Relaxed crystal structures

V2Cr3Si (P4/nmm), relaxed in r2SCAN:
{"group": "P4/nmm", "origin": 2, "cell": {"a": 4.155, "c": 8.81}, "sites": [["V", "2c", 0.25, 0.25, 0.1614], ["V", "2c", 0.25, 0.25, 0.5059], ["Cr", "2a", 0.75, 0.25, 0], ["Cr", "4f", 0.75, 0.25, 0.3352], ["Si", "2c", 0.25, 0.25, 0.833]]}

V2Cr3Si (P-3m1), relaxed in r2SCAN:
{"group": "P-3m1", "cell": {"a": 4.144, "c": 5.117}, "sites": [["Si", "1a", 0, 0, 0], ["Cr", "2d", "1/3", "2/3", 0.1752], ["V", "2d", "1/3", "2/3", 0.6811], ["Cr", "1b", 0, 0, 0.5]]}

V2Cr3Si (P42/mmc), relaxed in r2SCAN:
{"group": "P4_2/mmc", "cell": {"a": 4.584, "c": 13.738}, "sites": [["Cr", "2c", 0, 0.5, 0], ["Si", "4i", 0, 0.5, 0.3356], ["Cr", "2e", 0, 0, 0.25], ["Cr", "4g", 0, 0, 0.0804], ["Cr", "4k", 0.2531, 0.5, 0.5], ["V", "8p", 0.5, 0.2484, 0.3349]]}

Cr (Pm-3n), no spin, relaxed in r2SCAN:
{"group": "Pm-3n", "cell": {"a": 4.509}, "sites": [["Cr", "2a", 0, 0, 0], ["Cr", "6c", 0.25, 0, 0.5]]}

V2Cr3Si (P-1), relaxed in r2SCAN:
{"group": "P-1", "cell": {"a": 4.693, "b": 4.692, "c": 44.422, "alpha": 92.71, "beta": 89.82, "gamma": 91.76}, "sites": [["Si", "1a", 0, 0, 0], ["V", "2i", 0.503, 0.248, 0.0001], ["Si", "2i", 0.4991, 0.5221, 0.0519], ["Cr", "2i", 0.2519, 0.0217, 0.052], ["V", "2i", 0.7478, 0.0253, 0.0518], ["Si", "2i", 1.0012, 0.0468, 0.1031], ["Cr", "2i", 0.501, 0.2962, 0.1032], ["V", "2i", 0.4975, 0.7977, 0.1031], ["Si", "2i", 0.4982, 0.5672, 0.1544], ["Cr", "2i", 0.2492, 0.0679, 0.1544], ["V", "2i", 0.7459, 0.0711, 0.1544], ["Si", "2i", 1.0001, 0.0916, 0.2054], ["Cr", "2i", 0.4993, 0.3421, 0.2057], ["V", "2i", 0.4964, 0.8427, 0.2057], ["Si", "2i", 0.4954, 0.6108, 0.2569], ["Cr", "2i", 0.2477, 0.1113, 0.2567], ["V", "2i", 0.7427, 0.1157, 0.2565], ["Si", "2i", 0.989, 0.1338, 0.3055], ["Cr", "2i", 0.4952, 0.3891, 0.3093], ["V", "2i", 0.4918, 0.8852, 0.3086], ["V", "2i", 0.0011, 0.5133, 0.026], ["V", "2i", 0.9988, 0.5342, 0.0776], ["V", "2i", 0.9984, 0.5587, 0.1288], ["V", "2i", 0.9974, 0.58, 0.18], ["V", "2i", 0.9956, 0.6048, 0.2318], ["V", "2i", 0.9972, 0.6263, 0.2835], ["Cr", "2i", 0.9802, 0.5996, 0.3384], ["Cr", "2i", 0.221, 0.1403, 0.3543], ["Cr", "2i", 0.4485, 0.7038, 0.3644], ["Cr", "2i", 0.6816, 0.271, 0.3742], ["Cr", "2i", 0.9129, 0.8489, 0.3894], ["Cr", "2i", 0.1462, 0.4227, 0.4012], ["Cr", "2i", 0.3789, 0.9935, 0.4139], ["Cr", "2i", 0.6098, 0.5639, 0.4258], ["Cr", "2i", 0.8412, 0.1378, 0.4381], ["Cr", "2i", 0.0733, 0.7099, 0.4508], ["Cr", "2i", 0.305, 0.2825, 0.463], ["Cr", "2i", 0.5369, 0.8548, 0.4754], ["Cr", "2i", 0.7682, 0.4273, 0.4876], ["Cr", "1b", 0, 0, 0.5]]}

V2Cr3Si (Cmmm), relaxed in r2SCAN:
{"group": "Cmmm", "cell": {"a": 4.117, "b": 12.313, "c": 3.003}, "sites": [["Si", "2a", 0, 0, 0], ["V", "4i", 0, 0.3387, 0], ["Cr", "2c", 0.5, 0, 0.5], ["Cr", "4j", 0, 0.1684, 0.5]]}

V2Cr3Si (P2/m), relaxed in r2SCAN:
{"group": "P2/m", "cell": {"a": 8.997, "b": 4.62, "c": 8.911, "beta": 90.55}, "sites": [["Si", "1a", 0, 0, 0], ["Cr", "1h", 0.5, 0.5, 0.5], ["V", "2m", 0.393, 0, 0.3969], ["V", "2n", 0.1118, 0.5, 0.8966], ["V", "2m", 0.4643, 0, 0.1303], ["V", "2m", 0.1225, 0, 0.4667], ["Cr", "2n", 0.378, 0.5, 0.9681], ["V", "2n", 0.9641, 0.5, 0.3682], ["Si", "2m", 0.7348, 0, 0.0662], ["Cr", "2m", 0.0686, 0, 0.7425], ["Cr", "2n", 0.4316, 0.5, 0.2434], ["Si", "2n", 0.2379, 0.5, 0.4362], ["Cr", "4o", 0.1818, 0.2507, 0.182], ["Cr", "4o", 0.3196, 0.7524, 0.6838]]}

V2Cr3Si (Cmcm), relaxed in r2SCAN:
{"group": "Cmcm", "cell": {"a": 4.135, "b": 12.484, "c": 5.882}, "sites": [["Si", "4c", 0, 0.3339, 0.25], ["V", "4c", 0, 0.9953, 0.25], ["V", "4c", 0, 0.6719, 0.25], ["Cr", "4b", 0, 0.5, 0], ["Cr", "8f", 0, 0.1647, 0.0057]]}

V3Si (Fm-3m), relaxed in r2SCAN:
{"group": "Fm-3m", "cell": {"a": 5.93}, "sites": [["Si", "4a", 0, 0, 0], ["V", "4b", 0.5, 0.5, 0.5], ["V", "8c", 0.25, 0.25, 0.25]]}

V2Cr3Si (P3m1), relaxed in r2SCAN:
{"group": "P3m1", "cell": {"a": 4.163, "c": 5.069}, "sites": [["Si", "1a", 0, 0, 0], ["V", "1b", "1/3", "2/3", 0.1743], ["V", "1c", "2/3", "1/3", 0.3221], ["Cr", "1a", 0, 0, 0.4992], ["Cr", "1b", "1/3", "2/3", 0.6777], ["Cr", "1c", "2/3", "1/3", 0.8229]]}

V2Cr3Si (P-3m1), no spin, relaxed in r2SCAN:
{"group": "P-3m1", "cell": {"a": 4.082, "c": 4.942}, "sites": [["Si", "1a", 0, 0, 0], ["Cr", "2d", "1/3", "2/3", 0.183], ["V", "2d", "1/3", "2/3", 0.6801], ["Cr", "1b", 0, 0, 0.5]]}

V2Cr3Si (P-3m1), relaxed in r2SCAN:
{"group": "P-3m1", "cell": {"a": 4.138, "c": 20.455}, "sites": [["V", "2c", 0, 0, 0.1825], ["V", "2d", "1/3", "2/3", 0.0256], ["V", "2d", "1/3", "2/3", 0.3915], ["V", "2d", "1/3", "2/3", 0.7664], ["Cr", "2c", 0, 0, 0.0601], ["Cr", "2c", 0, 0, 0.4384], ["Cr", "2d", "1/3", "2/3", 0.1479], ["Cr", "2d", "1/3", "2/3", 0.2685], ["Cr", "2d", "1/3", "2/3", 0.521], ["Cr", "2d", "1/3", "2/3", 0.6439], ["Si", "2c", 0, 0, 0.3116], ["Si", "2d", "1/3", "2/3", 0.8958]]}

V2Cr2Si (R-3m), relaxed in r2SCAN:
{"group": "R-3m", "cell": {"a": 4.13, "c": 12.779}, "sites": [["Si", "3a", 0, 0, 0], ["V", "6c", 0, 0, 0.2077], ["Cr", "6c", 0, 0, 0.4036]]}
